Relaxed surfaces of AgCu3O4 (Pmmm)

Miller indices refer to the conventional cell with roughly a = 6.3 Å, b = 2.8 Å, c = 5.2 Å. A slab's termination, or an adsorbate's site, needn't be the most stable one. Unless it was free, the lattice is the bulk crystal's, which may come from another functional.

A (201) slab with F added as an adsorbate (16 Ag, 48 Cu, 1 F and 64 O atoms, net moment 2.1 μB), relaxed in r2SCAN with the first 64 atoms held:
129
Lattice="11.4597 0 0 -0.0321 12.1384 0 0 0 24.2839" pbc="T T F"
O 0.21 7.512 6.181
O 3.075 7.512 6.182
O 5.939 7.512 6.181
O 8.804 7.512 6.182
O 0.146 3.992 6.36
O 3.011 3.992 6.36
O 5.876 3.992 6.36
O 8.741 3.992 6.36
Cu 1.643 8.684 6.423
Cu 4.508 8.684 6.423
Cu 7.373 8.684 6.423
Cu 10.238 8.684 6.423
O 0.21 9.849 6.608
O 3.075 9.849 6.608
O 5.94 9.849 6.608
O 8.805 9.849 6.608
Cu 0.144 5.778 6.688
Cu 3.009 5.778 6.688
Cu 5.874 5.778 6.688
Cu 8.739 5.778 6.688
Cu 1.577 2.921 6.938
Cu 4.442 2.921 6.938
Cu 7.307 2.921 6.938
Cu 10.171 2.921 6.938
Ag 0.171 11.884 6.916
Ag 3.036 11.884 6.916
Ag 5.901 11.884 6.916
Ag 8.766 11.884 6.916
O 0.141 1.804 7.547
O 3.006 1.804 7.547
O 5.871 1.804 7.547
O 8.735 1.804 7.547
O 2.812 5.788 8.618
O 5.677 5.788 8.618
O 8.542 5.788 8.618
O 11.407 5.788 8.618
Cu 1.385 4.65 9.207
Cu 4.25 4.65 9.207
Cu 7.115 4.65 9.207
Cu 9.98 4.65 9.207
O 2.793 11.932 9.309
O 5.658 11.932 9.309
O 8.523 11.932 9.309
O 11.388 11.932 9.309
Cu 0.01 1.682 9.505
Cu 2.875 1.682 9.505
Cu 5.739 1.682 9.505
Cu 8.604 1.682 9.505
Ag 2.803 7.72 9.482
Ag 5.668 7.72 9.482
Ag 8.533 7.72 9.482
Ag 11.398 7.72 9.482
O 2.814 3.558 9.756
O 5.679 3.558 9.756
O 8.544 3.558 9.756
O 11.409 3.558 9.756
Cu 1.361 10.814 9.808
Cu 4.226 10.814 9.808
Cu 7.091 10.814 9.808
Cu 9.956 10.814 9.808
O 2.792 9.668 10.341
O 5.657 9.668 10.341
O 8.522 9.668 10.341
O 11.387 9.668 10.341
O 2.84 1.484 11.436
O 5.711 1.484 11.433
O 8.572 1.482 11.448
O 11.427 1.482 11.446
Cu 1.407 0.339 11.989
Cu 4.272 0.342 11.983
Cu 7.137 0.343 11.989
Cu 10 0.339 11.993
O 2.767 7.617 11.983
O 5.654 7.622 12.017
O 8.497 7.596 11.982
O 11.373 7.612 12.013
Ag 2.802 3.441 12.319
Ag 5.686 3.436 12.329
Ag 8.541 3.443 12.278
Ag 11.401 3.44 12.279
Cu 2.788 9.487 12.28
Cu 5.67 9.497 12.283
Cu 8.52 9.479 12.286
Cu 11.395 9.491 12.283
Cu 9.937 6.518 12.543
O 2.809 11.37 12.519
O 5.676 11.385 12.516
O 8.533 11.373 12.516
O 11.394 11.379 12.522
Cu 1.344 6.536 12.551
Cu 4.209 6.547 12.577
Cu 7.075 6.53 12.555
O 2.75 5.429 13.139
O 5.667 5.428 13.136
O 8.495 5.388 13.119
O 11.384 5.391 13.109
O 2.772 9.309 14.245
O 8.513 9.315 14.246
O 11.423 9.307 14.247
O 5.674 9.312 14.254
Cu 1.366 8.189 14.83
Cu 7.1 8.196 14.829
Cu 9.96 8.183 14.845
O 2.791 3.456 14.906
O 5.683 3.451 14.933
Cu 4.224 8.198 14.853
Cu 11.412 5.322 15.043
Ag 2.777 11.321 14.964
Ag 5.655 11.317 14.972
Ag 8.52 11.335 14.969
Ag 11.378 11.331 14.969
Cu 2.912 5.315 15.094
Cu 5.552 5.308 15.103
Cu 8.499 5.312 15.058
Cu 4.234 2.318 15.238
Cu 1.364 2.343 15.329
Cu 7.104 2.331 15.344
O 2.766 7.143 15.405
O 5.687 7.142 15.365
O 8.498 7.106 15.394
O 11.427 7.112 15.406
O 2.795 1.171 15.454
O 5.666 1.164 15.469
O 8.552 1.18 15.499
O 11.383 1.185 15.473
Cu 9.965 2.371 15.453
O 8.519 3.553 15.47
O 11.405 3.562 15.458
F 4.226 5.135 16.517

A (201) slab (16 Ag, 48 Cu and 64 O atoms, net moment 0.2 μB), relaxed in r2SCAN with the first 64 atoms held:
128
Lattice="11.4597 0 0 -0.0321 12.1384 0 0 0 24.2839" pbc="T T F"
O 0.21 7.512 6.181
O 3.075 7.512 6.182
O 5.939 7.512 6.181
O 8.804 7.512 6.182
O 0.146 3.992 6.36
O 3.011 3.992 6.36
O 5.876 3.992 6.36
O 8.741 3.992 6.36
Cu 1.643 8.684 6.423
Cu 4.508 8.684 6.423
Cu 7.373 8.684 6.423
Cu 10.238 8.684 6.423
O 0.21 9.849 6.608
O 3.075 9.849 6.608
O 5.94 9.849 6.608
O 8.805 9.849 6.608
Cu 0.144 5.778 6.688
Cu 3.009 5.778 6.688
Cu 5.874 5.778 6.688
Cu 8.739 5.778 6.688
Cu 1.577 2.921 6.938
Cu 4.442 2.921 6.938
Cu 7.307 2.921 6.938
Cu 10.171 2.921 6.938
Ag 0.171 11.884 6.916
Ag 3.036 11.884 6.916
Ag 5.901 11.884 6.916
Ag 8.766 11.884 6.916
O 0.141 1.804 7.547
O 3.006 1.804 7.547
O 5.871 1.804 7.547
O 8.735 1.804 7.547
O 2.812 5.788 8.618
O 5.677 5.788 8.618
O 8.542 5.788 8.618
O 11.407 5.788 8.618
Cu 1.385 4.65 9.207
Cu 4.25 4.65 9.207
Cu 7.115 4.65 9.207
Cu 9.98 4.65 9.207
O 2.793 11.932 9.309
O 5.658 11.932 9.309
O 8.523 11.932 9.309
O 11.388 11.932 9.309
Cu 0.01 1.682 9.505
Cu 2.875 1.682 9.505
Cu 5.739 1.682 9.505
Cu 8.604 1.682 9.505
Ag 2.803 7.72 9.482
Ag 5.668 7.72 9.482
Ag 8.533 7.72 9.482
Ag 11.398 7.72 9.482
O 2.814 3.558 9.756
O 5.679 3.558 9.756
O 8.544 3.558 9.756
O 11.409 3.558 9.756
Cu 1.361 10.814 9.808
Cu 4.226 10.814 9.808
Cu 7.091 10.814 9.808
Cu 9.956 10.814 9.808
O 2.792 9.668 10.341
O 5.657 9.668 10.341
O 8.522 9.668 10.341
O 11.387 9.668 10.341
O 0.001 1.503 11.441
O 2.871 1.502 11.441
O 5.733 1.503 11.442
O 8.599 1.502 11.442
Cu 1.434 0.356 11.975
Cu 4.299 0.356 11.974
Cu 7.164 0.357 11.974
Cu 10.029 0.356 11.974
O -0.003 7.612 12.027
O 2.861 7.611 12.028
O 5.727 7.611 12.027
O 8.591 7.612 12.028
Ag 0 3.446 12.308
Ag 2.866 3.445 12.309
Ag 5.731 3.446 12.308
Ag 8.595 3.447 12.306
Cu 2.792 9.487 12.278
Cu 5.661 9.488 12.277
Cu 8.524 9.488 12.278
Cu 11.391 9.488 12.277
O 2.836 11.376 12.473
O 5.698 11.376 12.469
O 8.565 11.377 12.469
O 11.425 11.376 12.472
Cu 1.426 6.518 12.574
Cu 4.291 6.52 12.577
Cu 7.155 6.52 12.575
Cu 10.02 6.52 12.577
O -0.001 5.381 13.165
O 2.864 5.381 13.166
O 5.73 5.381 13.165
O 8.592 5.382 13.165
O 2.658 9.367 14.239
O 5.538 9.367 14.234
O 8.396 9.368 14.235
O 11.276 9.365 14.236
Cu 1.234 8.251 14.845
Cu 4.097 8.251 14.847
Cu 6.963 8.25 14.846
Cu 9.828 8.251 14.848
Ag 2.619 11.428 14.863
Ag 5.485 11.427 14.862
Ag 8.35 11.428 14.862
Ag 11.217 11.427 14.863
O 8.354 1.328 15.149
O 11.216 1.328 15.149
Cu 2.671 5.396 15.095
Cu 5.542 5.395 15.094
Cu 8.403 5.396 15.094
Cu 11.274 5.395 15.096
O 2.623 1.329 15.151
O 5.486 1.328 15.15
Cu 1.19 2.492 15.348
Cu 4.055 2.492 15.348
Cu 6.92 2.492 15.347
Cu 9.784 2.492 15.347
O 2.653 7.181 15.425
O 5.532 7.179 15.423
O 8.391 7.179 15.427
O 11.269 7.182 15.421
O 2.623 3.661 15.604
O 5.487 3.661 15.603
O 8.353 3.661 15.601
O 11.216 3.661 15.602
